Relaxed structures: Pmn21 Ag3PS4(010) on P63mc ZnS(10-10) [4H polytype]

2 cells of Ag3PS4(010) on 2 of ZnS(10-10), with [100] along [1-210]; the film is strained by +0.5% and −4.3% in the plane and +2.2% along its normal. The learned potential PET-MAD placed the film on the substrate, for up to three pairs of terminations. DFT then relaxed up to 6 Å on each side of the interface, with the rest of the substrate held and the rest of the film rigid, and the same atoms of each slab alone.

The interface (48 Ag, 16 P, 112 S and 48 Zn atoms), relaxed in r2SCAN+rVV10:
224
Lattice="7.5918 0 0 0 12.425 0 0 0 60.48" pbc="T T F"
S 3.791 0.62 6.706
S 7.587 0.62 6.706
Zn -0.001 2.664 7.386
Zn 3.795 2.664 7.386
S 1.896 9.954 7.838
S 5.692 9.954 7.838
Zn 1.893 12.233 7.767
Zn 5.689 12.233 7.767
S 1.896 3.836 7.932
S 5.692 3.836 7.932
Zn 1.893 6.008 8.511
Zn 5.689 6.008 8.511
Zn 3.795 9.543 8.981
Zn 7.59 9.543 8.981
S 3.792 7.029 9.089
S 7.588 7.029 9.089
S 1.897 0.694 10.084
S 5.693 0.694 10.084
Zn 1.897 2.979 10.217
Zn 5.693 2.979 10.217
S 3.795 3.869 11.227
S 7.591 3.869 11.227
Zn 3.795 12.41 11.236
Zn 7.591 12.41 11.236
Zn 0 6.196 11.299
Zn 3.796 6.196 11.299
S 0 10.081 11.26
S 3.795 10.081 11.26
S 1.898 6.989 12.34
S 5.694 6.989 12.34
Zn 1.898 9.319 12.34
Zn 5.694 9.319 12.34
S 0 0.776 13.436
S 3.796 0.776 13.436
Zn 0 3.107 13.436
Zn 3.796 3.107 13.436
S 1.898 3.886 14.532
S 5.694 3.886 14.532
Zn 1.898 6.209 14.532
Zn 5.694 6.209 14.532
S 1.898 10.098 14.532
S 5.694 10.098 14.532
Zn 1.898 12.422 14.532
Zn 5.694 12.422 14.532
S 0 6.989 15.628
S 3.796 6.989 15.628
Zn 0 9.319 15.628
Zn 3.796 9.319 15.628
S 1.898 0.776 16.724
S 5.694 0.776 16.724
Zn 1.898 3.107 16.724
Zn 5.694 3.107 16.724
S 0 3.886 17.819
S 3.796 3.886 17.819
Zn 0 6.209 17.819
Zn 3.796 6.209 17.819
S 0 10.098 17.819
S 3.796 10.098 17.819
Zn 0 12.422 17.819
Zn 3.796 12.422 17.819
S 1.898 6.989 18.915
S 5.694 6.989 18.915
Zn 1.898 9.319 18.915
Zn 5.694 9.319 18.915
S 0 0.776 20.011
S 3.796 0.776 20.011
Zn 0 3.107 20.011
Zn 3.796 3.107 20.011
S 1.893 3.865 21.088
S 5.699 3.865 21.088
Zn 1.909 6.185 21.108
Zn 5.685 6.186 21.109
S 1.887 10.088 21.127
S 5.707 10.088 21.127
Zn 1.897 12.419 21.071
Zn 5.695 12.419 21.071
Zn 3.797 9.199 22.126
S 0.001 6.936 22.212
S 3.796 6.918 22.246
Zn 0.002 9.225 22.204
S 1.891 0.826 23.294
S 5.704 0.826 23.294
Zn 1.885 3.311 23.367
Zn 5.712 3.312 23.368
Zn 0.001 12.215 23.906
Zn 3.798 12.235 23.887
S 3.8 10.04 24.335
Zn 0.002 6.062 24.418
S 0.003 3.786 24.537
S 3.798 3.768 24.464
Zn 3.797 6.032 24.508
S 0.005 10.052 24.486
Zn 1.949 9.118 25.373
Zn 5.652 9.117 25.368
S 1.877 6.894 25.516
S 5.718 6.893 25.513
S 5.499 3.672 27.546
S 2.127 3.683 27.555
S 5.516 10.043 27.6
S 2.103 10.053 27.604
Ag 1.582 6.136 27.93
Ag 6.023 6.128 27.922
Ag 1.67 12.295 28.494
Ag 5.939 12.287 28.48
P 3.814 3.25 28.616
P 3.809 9.392 28.656
S 3.806 1.175 28.806
S 3.803 7.399 28.805
Ag 0.014 3.777 28.909
Ag 0.015 9.756 29.069
S 0 7.202 29.608
S 0.001 1.162 29.731
S 3.823 10.445 30.424
S 3.827 4.213 30.469
Ag 3.801 0.712 31.279
Ag 3.8 6.779 31.278
S 0.015 4.33 31.425
P 0.007 0.168 31.534
P 0.007 6.367 31.493
S 0.014 10.542 31.471
Ag 2.271 3.232 32.135
Ag 2.299 9.42 32.137
Ag 5.358 3.214 32.157
Ag 5.328 9.404 32.157
S 1.667 0.786 32.572
S 5.933 0.761 32.578
S 1.667 6.998 32.572
S 5.933 6.974 32.578
S 2.137 3.866 34.657
S 5.466 3.885 34.664
S 2.137 10.078 34.657
S 5.466 10.098 34.664
Ag 1.586 0.05 35.047
Ag 1.586 6.263 35.047
Ag 6.016 0.102 35.069
Ag 6.016 6.314 35.069
P 3.802 3.283 35.724
P 3.802 9.496 35.724
S 3.784 1.243 35.801
S 3.784 7.456 35.801
Ag 0.02 3.682 36.012
Ag 0.02 9.894 36.012
S 0.025 1.104 36.683
S 0.025 7.317 36.683
S 3.826 4.21 37.557
S 3.826 10.422 37.557
Ag 3.809 0.571 38.232
Ag 3.809 6.783 38.232
S 7.588 4.353 38.442
S 7.588 10.566 38.442
P 0.006 0.18 38.516
P 0.006 6.392 38.516
Ag 2.225 3.209 39.173
Ag 5.386 3.159 39.191
Ag 2.225 9.422 39.173
Ag 5.386 9.372 39.191
S 1.667 0.786 39.577
S 5.933 0.761 39.583
S 1.667 6.998 39.577
S 5.933 6.974 39.583
S 2.137 3.866 41.662
S 5.466 3.885 41.67
S 2.137 10.078 41.662
S 5.466 10.098 41.67
Ag 1.586 0.05 42.052
Ag 6.016 0.102 42.074
Ag 1.586 6.263 42.052
Ag 6.016 6.314 42.074
P 3.802 3.283 42.729
P 3.802 9.496 42.729
S 3.784 1.243 42.806
S 3.784 7.456 42.806
Ag 0.02 3.682 43.017
Ag 0.02 9.894 43.017
S 0.025 1.104 43.688
S 0.025 7.317 43.688
S 3.826 4.21 44.562
S 3.826 10.422 44.562
Ag 3.809 0.571 45.237
Ag 3.809 6.783 45.237
S 7.588 4.353 45.447
S 7.588 10.566 45.447
P 0.006 0.18 45.521
P 0.006 6.392 45.521
Ag 2.225 3.209 46.178
Ag 5.386 3.159 46.196
Ag 2.225 9.422 46.178
Ag 5.386 9.372 46.196
S 1.667 0.786 46.582
S 5.933 0.761 46.588
S 1.667 6.998 46.582
S 5.933 6.974 46.588
S 2.137 3.866 48.668
S 5.466 3.885 48.675
S 2.137 10.078 48.668
S 5.466 10.098 48.675
Ag 1.532 0.083 49.107
Ag 6.084 0.099 49.134
Ag 1.532 6.296 49.107
Ag 6.084 6.311 49.134
P 3.802 3.265 49.708
P 3.802 9.477 49.708
S 3.805 1.224 49.81
S 3.805 7.436 49.81
Ag 0.003 3.771 50.078
Ag 0.003 9.983 50.078
S 0.027 1.121 50.822
S 0.027 7.334 50.822
S 3.799 4.214 51.545
S 3.799 10.426 51.545
Ag 3.805 0.546 52.301
Ag 3.805 6.758 52.301
S 0.009 4.349 52.557
S 0.009 10.561 52.557
P 0.011 0.179 52.685
Ag 2.112 2.893 52.726
Ag 5.49 2.893 52.726
P 0.011 6.392 52.685
Ag 2.112 9.105 52.726
Ag 5.49 9.106 52.726
S 1.673 0.724 53.764
S 5.938 0.724 53.761
S 1.673 6.937 53.764
S 5.938 6.937 53.761

The strained slab of Pmn21 Ag3PS4(010) alone (48 Ag, 16 P and 64 S atoms), relaxed in r2SCAN+rVV10:
128
Lattice="7.5918 0 0 0 12.425 0 0 0 40.32" pbc="T T F"
S 2.139 3.811 7.034
S 5.484 3.801 7.029
S 2.139 10.024 7.034
S 5.484 10.013 7.029
Ag 5.903 5.989 8.049
Ag 5.902 12.201 8.049
P 3.812 3.276 8.107
Ag 1.704 5.997 8.054
P 3.812 9.488 8.107
Ag 1.706 12.21 8.054
S 3.806 1.23 8.261
S 3.805 7.442 8.261
Ag 0.015 3.648 8.458
Ag 0.016 9.862 8.458
S 0.003 1.112 9.24
S 0.003 7.325 9.241
S 3.825 4.224 9.97
S 3.825 10.437 9.97
Ag 3.803 0.658 10.751
Ag 3.803 6.869 10.75
S 0.016 4.33 10.965
S 0.016 10.543 10.966
P 0.009 0.159 11.071
P 0.009 6.372 11.071
Ag 2.289 3.219 11.665
Ag 5.34 3.203 11.685
Ag 2.289 9.432 11.665
Ag 5.34 9.415 11.685
S 1.67 0.782 12.111
S 5.935 0.758 12.117
S 1.67 6.995 12.111
S 5.935 6.97 12.117
S 2.139 3.862 14.196
S 5.468 3.882 14.203
S 2.139 10.075 14.196
S 5.468 10.094 14.203
Ag 1.588 0.047 14.586
Ag 6.019 0.098 14.608
Ag 1.588 6.259 14.586
Ag 6.019 6.31 14.608
S 3.787 1.24 15.34
P 3.805 3.28 15.263
S 3.787 7.452 15.34
P 3.805 9.492 15.263
Ag 0.023 3.678 15.55
Ag 0.023 9.891 15.55
S 0.028 1.101 16.222
S 0.028 7.313 16.222
S 3.829 4.207 17.096
S 3.829 10.419 17.096
Ag 3.812 0.567 17.771
Ag 3.812 6.78 17.771
S 7.59 4.35 17.981
S 7.59 10.562 17.981
P 0.009 0.176 18.055
P 0.009 6.389 18.055
Ag 2.227 3.206 18.712
Ag 5.388 3.156 18.73
Ag 2.227 9.418 18.712
Ag 5.388 9.368 18.73
S 1.67 0.782 19.116
S 5.935 0.758 19.122
S 1.67 6.995 19.116
S 5.935 6.97 19.122
S 2.139 3.862 21.201
S 5.468 3.882 21.208
S 2.139 10.075 21.201
S 5.468 10.094 21.208
Ag 1.588 0.047 21.591
Ag 6.019 0.098 21.613
Ag 1.588 6.259 21.591
Ag 6.019 6.31 21.613
S 3.787 1.24 22.345
P 3.805 3.28 22.268
S 3.787 7.452 22.345
P 3.805 9.492 22.268
Ag 0.023 3.678 22.556
Ag 0.023 9.891 22.556
S 0.028 1.101 23.227
S 0.028 7.313 23.227
S 3.829 4.207 24.101
S 3.829 10.419 24.101
Ag 3.812 0.567 24.776
Ag 3.812 6.78 24.776
S 7.59 4.35 24.986
S 7.59 10.562 24.986
P 0.009 0.176 25.06
P 0.009 6.389 25.06
Ag 2.227 3.206 25.717
Ag 5.388 3.156 25.735
Ag 2.227 9.418 25.717
Ag 5.388 9.368 25.735
S 1.67 0.782 26.121
S 5.935 0.758 26.127
S 1.67 6.995 26.121
S 5.935 6.97 26.127
S 2.139 3.862 28.206
S 5.468 3.882 28.214
S 2.139 10.075 28.206
S 5.468 10.094 28.214
Ag 1.534 0.08 28.646
Ag 1.534 6.292 28.646
Ag 6.087 0.095 28.673
Ag 6.087 6.308 28.673
P 3.805 3.261 29.247
P 3.805 9.474 29.247
S 3.808 1.22 29.349
S 3.808 7.433 29.349
Ag 0.006 3.767 29.616
Ag 0.006 9.98 29.616
S 0.03 1.118 30.361
S 0.03 7.33 30.361
S 3.802 4.21 31.084
S 3.802 10.423 31.084
Ag 3.807 0.542 31.84
Ag 3.807 6.755 31.84
S 0.011 4.345 32.096
S 0.011 10.558 32.096
P 0.014 0.176 32.224
P 0.014 6.388 32.224
Ag 2.115 2.889 32.265
Ag 5.493 2.89 32.265
Ag 2.115 9.102 32.265
Ag 5.493 9.102 32.265
S 1.676 0.721 33.303
S 5.941 0.721 33.3
S 1.676 6.933 33.303
S 5.941 6.933 33.3
